Relaxed structures: GaAs0.125Sb0.875/AlAs0.25Sb0.75 on In0.25Al0.75Sb(001)

Each layer is strained to the substrate's lattice, and an alloy is one quasirandom cell.

Bulk GaAs0.125Sb0.875, strained in its (001) plane (2 As, 16 Ga and 14 Sb atoms), relaxed in r2SCAN+rVV10:
32
Lattice="8.8459 0 0 0 8.8459 0 0 0 11.7341" pbc="T T T"
Ga 4.416 4.426 0.737
Ga 0.104 0.015 0.836
Ga 4.324 0 0.812
Ga 0.009 4.408 0.764
As 2.234 0.016 2.231
Sb 6.618 0.012 2.218
Sb 2.231 4.417 2.235
Sb 6.616 4.409 2.227
Ga 2.223 6.739 3.6
Ga 2.303 2.12 3.666
Ga 6.531 2.201 3.735
Ga 6.629 6.64 3.667
Sb 0.006 2.191 5.098
As 4.406 2.189 5.102
Sb 4.412 6.65 5.116
Sb 0.015 6.653 5.107
Ga 4.423 0.099 6.521
Ga 4.407 4.318 6.499
Ga 8.843 0.007 6.598
Ga 0.015 4.414 6.568
Sb 2.225 0.018 8.039
Sb 6.619 0.02 8.043
Sb 2.224 4.402 8.036
Sb 6.622 4.403 8.041
Ga 2.212 2.211 9.534
Ga 2.228 6.632 9.506
Ga 6.618 6.651 9.532
Ga 6.636 2.196 9.564
Sb 0.021 2.197 11.032
Sb 4.404 2.199 11.029
Sb 0.019 6.647 11.026
Sb 4.404 6.65 11.024

A superlattice of the two layers (24 Al, 10 As, 24 Ga and 38 Sb atoms), relaxed in r2SCAN:
96
Lattice="8.8459 0 0 0 8.8459 0 0 0 35.0591" pbc="T T T"
Ga 0.045 4.303 0.663
Ga 4.387 4.43 0.683
Ga 4.319 0.004 0.818
Ga 0.105 0.105 0.785
Sb 6.63 4.39 2.133
As 2.219 0.035 2.211
Sb 6.629 0.027 2.191
Sb 2.222 4.402 2.2
Ga 6.657 6.624 3.597
Ga 2.197 6.738 3.556
Ga 2.305 2.124 3.653
Ga 6.527 2.214 3.701
Sb 4.419 6.644 5.047
Sb 0.002 2.199 5.078
As 4.41 2.196 5.084
Sb 0.011 6.648 5.087
Ga 4.426 0.089 6.487
Ga 4.407 4.328 6.474
Ga 8.84 0.009 6.575
Ga 0.013 4.414 6.554
Sb 2.227 0.015 8.022
Sb 6.617 0.015 8.026
Sb 2.225 4.406 8.02
Sb 6.62 4.407 8.025
Ga 2.213 2.215 9.526
Ga 6.634 2.196 9.545
Ga 2.226 6.63 9.501
Ga 6.617 6.65 9.524
Sb 0.013 2.204 11.03
Sb 4.411 2.203 11.024
Sb 0.013 6.642 11.027
Sb 4.407 6.645 11.019
Ga 4.324 0 12.533
Ga 4.43 4.426 12.482
Ga 8.838 4.41 12.521
Ga 0.1 0.015 12.566
As 2.237 0.014 13.949
Sb 6.609 0.008 13.954
Sb 2.235 4.419 13.963
Sb 6.607 4.414 14.022
Ga 2.235 6.743 15.328
Ga 2.296 2.115 15.384
Ga 6.518 2.17 15.506
Ga 6.612 6.673 15.458
Sb 0.028 2.166 16.846
As 4.366 2.16 16.867
Sb 0.044 6.684 16.851
Sb 4.378 6.669 16.92
Al 4.381 4.28 18.234
Al 0.034 4.422 18.271
Al 0.117 0.007 18.413
Al 4.307 0.127 18.363
Sb 6.632 4.386 19.73
As 2.211 0.043 19.808
Sb 6.634 0.034 19.772
Sb 2.209 4.397 19.798
Al 6.615 6.63 21.215
Al 2.226 6.748 21.162
Al 2.109 2.117 21.251
Al 6.751 2.212 21.308
As 0.018 2.195 22.681
Sb 4.417 2.2 22.668
Sb 0.011 6.645 22.69
Sb 4.408 6.649 22.728
Al 8.844 0.123 24.114
Al 0.016 4.294 24.096
Al 4.427 0.036 24.213
Al 4.41 4.39 24.191
Sb 2.19 0.056 25.672
Sb 6.659 0.055 25.675
Sb 2.19 4.365 25.669
Sb 6.657 4.368 25.671
Al 2.195 6.63 27.084
Al 6.652 6.647 27.106
Al 2.209 2.214 27.269
Al 6.637 2.196 27.284
As 0.015 2.198 28.579
As 4.408 2.198 28.585
Sb 0.014 6.644 28.603
Sb 4.411 6.643 28.6
Al 0 4.3 29.944
Al 0.099 0.12 29.998
Al 4.321 0.133 30.027
Al 4.425 4.288 29.977
As 2.188 0.072 31.407
Sb 6.654 0.06 31.422
Sb 2.193 4.379 31.449
Sb 6.657 4.362 31.49
Al 2.193 6.766 32.75
Al 2.109 2.107 32.903
Al 6.651 6.669 32.886
Al 6.763 2.171 33.043
Sb 4.391 2.171 34.346
Sb 4.378 6.685 34.306
As 0.058 2.161 34.365
Sb 0.046 6.67 34.361
